Relaxed crystal structures

Cu2CdGeTe2Se2 (C2), relaxed in r2SCAN+rVV10:
{"group": "C2", "cell": {"a": 12.835, "b": 5.953, "c": 5.943, "beta": 116.65}, "sites": [["Cu", "4c", 0.2498, 0, 0.2764], ["Cd", "2a", 0, 0.4912, 0], ["Ge", "2b", 0, 0.0285, 0.5], ["Te", "4c", 0.1401, 0.7749, 0.8708], ["Se", "4c", 0.1336, 0.2421, 0.3976]]}
